Relaxed structures: P4/nmm InBi(001) on Aea2 Si2CN4(100)

3 cells of InBi(001) on 2 of Si2CN4(100), with [100] along [001]; the film is strained by −0.7% and −4.6% in the plane and +5.6% along its normal. The learned potential PET-MAD placed the film on the substrate, for up to three pairs of terminations. DFT then relaxed up to 6 Å on each side of the interface, with the rest of the substrate held and the rest of the film rigid, and the same atoms of each slab alone.

The interface (18 Bi, 14 C, 18 In, 56 N and 28 Si atoms), relaxed in r2SCAN+rVV10:
134
Lattice="4.8351 0 0 0 13.9368 0 0 0 48" pbc="T T F"
N 4.102 2.68 6.827
N 1.685 9.649 6.827
N 1.886 0.836 7.252
Si 2.612 2.332 7.32
N 4.683 5.425 7.313
C 4.548 6.603 7.283
N 4.304 7.804 7.252
Si 0.195 9.3 7.32
N 2.265 12.393 7.313
C 2.13 13.571 7.283
Si 4.814 3.79 7.843
Si 2.396 10.758 7.843
N 1.663 3.497 8.119
N 4.08 10.465 8.119
N 4.098 3.741 9.458
N 1.68 10.709 9.458
Si 2.419 4.102 9.577
Si 0.001 11.07 9.577
N 2.147 5.763 9.761
N 4.565 12.732 9.761
C 2.201 6.93 10.06
C 4.618 13.898 10.06
N 4.607 1.131 10.346
N 2.189 8.1 10.346
Si 0.004 2.788 10.686
Si 2.422 9.756 10.686
N 1.672 3.189 10.845
N 4.089 10.158 10.845
N 4.098 3.167 12.196
N 1.681 10.136 12.196
Si 2.423 2.816 12.351
Si 0.005 9.784 12.351
N 2.144 1.196 12.735
N 4.561 8.164 12.735
C 2.175 0 12.876
C 4.593 6.968 12.876
N 4.561 5.772 13.018
N 2.144 12.741 13.018
Si 0.005 4.153 13.402
Si 2.423 11.121 13.402
N 1.681 3.801 13.556
N 4.098 10.769 13.556
N 4.098 3.801 14.92
N 1.681 10.769 14.92
Si 2.423 4.153 15.074
Si 0.005 11.121 15.074
N 2.144 5.772 15.459
N 4.561 12.741 15.459
C 4.593 0 15.6
C 2.175 6.968 15.6
N 4.561 1.196 15.741
N 2.144 8.164 15.741
Si 0.005 2.816 16.125
Si 2.423 9.784 16.125
N 1.681 3.167 16.28
N 4.098 10.136 16.28
N 4.098 3.167 17.643
N 1.681 10.136 17.643
Si 2.423 2.816 17.797
Si 0.005 9.784 17.797
N 2.144 1.196 18.182
N 4.561 8.164 18.182
C 2.175 0 18.323
C 4.593 6.968 18.323
N 4.561 5.772 18.464
N 2.144 12.741 18.464
Si 0.005 4.153 18.849
Si 2.423 11.121 18.849
N 1.681 3.801 19.003
N 4.098 10.769 19.003
N 4.087 3.796 20.352
N 1.678 10.759 20.37
Si 2.42 4.204 20.505
Si 0.01 11.16 20.515
N 4.618 12.821 20.795
N 2.18 5.853 20.861
C 4.599 0.043 21.108
C 2.208 7.03 21.141
N 4.525 1.207 21.427
N 2.184 8.199 21.438
Si 4.832 2.854 21.593
N 1.669 3.234 21.713
Si 2.421 9.877 21.666
N 4.098 10.253 21.774
N 4.076 3.44 23.058
N 1.679 10.382 23.152
Si 2.389 3.134 23.305
Si 4.827 10.099 23.353
C 2.269 0.324 23.734
N 2.273 13.058 23.652
N 2.208 1.526 23.842
N 4.615 8.441 23.799
Si 0.174 4.599 23.859
C 4.474 7.267 23.881
N 4.254 6.064 23.988
N 1.675 4.251 24.337
Si 2.503 11.471 24.253
N 4.105 11.07 24.509
Bi 0.831 11.447 26.448
Bi 1.637 6.726 26.651
Bi 1.315 2.275 26.753
In 1.466 9.132 28.371
In 3.978 6.811 28.51
In 1.405 13.812 28.47
In 3.755 2.208 28.63
In 3.346 11.513 28.623
In 1.482 4.534 28.713
Bi 4.06 9.189 30.411
Bi 4.022 13.762 30.515
Bi 3.908 4.562 30.599
Bi 1.48 2.204 31.987
Bi 1.48 6.85 31.987
Bi 1.48 11.496 31.987
In 3.897 2.204 33.905
In 3.897 6.85 33.905
In 3.897 11.495 33.905
In 1.48 4.527 33.979
In 1.48 9.173 33.979
In 1.48 13.819 33.979
Bi 3.898 4.526 35.895
Bi 3.898 9.172 35.895
Bi 3.898 13.818 35.895
Bi 1.474 2.207 37.401
Bi 1.474 6.853 37.401
Bi 1.474 11.499 37.401
In 3.898 2.207 39.285
In 3.898 6.853 39.285
In 3.898 11.498 39.285
In 1.491 4.53 39.383
In 1.491 9.175 39.383
In 1.491 13.821 39.383
Bi 3.91 4.53 41.199
Bi 3.91 9.176 41.199
Bi 3.91 13.822 41.199

The strained slab of P4/nmm InBi(001) alone (18 Bi and 18 In atoms), relaxed in r2SCAN+rVV10:
36
Lattice="4.8351 0 0 0 13.9368 0 0 0 28" pbc="T T F"
Bi 1.421 2.219 6.719
Bi 1.421 6.865 6.719
Bi 1.425 11.511 6.719
In 3.843 2.221 8.562
In 1.433 4.542 8.641
In 3.843 6.867 8.562
In 1.426 9.188 8.641
In 3.843 11.513 8.562
In 1.426 13.834 8.641
Bi 3.855 4.544 10.569
Bi 3.841 9.19 10.569
Bi 3.843 13.836 10.569
Bi 1.42 2.211 12.046
Bi 1.42 6.857 12.046
Bi 1.42 11.502 12.046
In 3.838 2.211 13.964
In 1.42 4.534 14.038
In 3.838 6.856 13.964
In 1.42 9.18 14.038
In 3.838 11.502 13.964
In 1.42 13.825 14.038
Bi 3.838 4.533 15.954
Bi 3.838 9.179 15.954
Bi 3.838 13.824 15.954
Bi 1.414 2.214 17.46
Bi 1.414 6.86 17.46
Bi 1.414 11.505 17.46
In 3.838 2.214 19.344
In 3.838 6.86 19.344
In 3.838 11.505 19.344
In 1.431 4.536 19.442
In 1.431 9.182 19.442
In 1.431 13.827 19.442
Bi 3.85 4.537 21.258
Bi 3.85 9.183 21.258
Bi 3.85 13.828 21.258
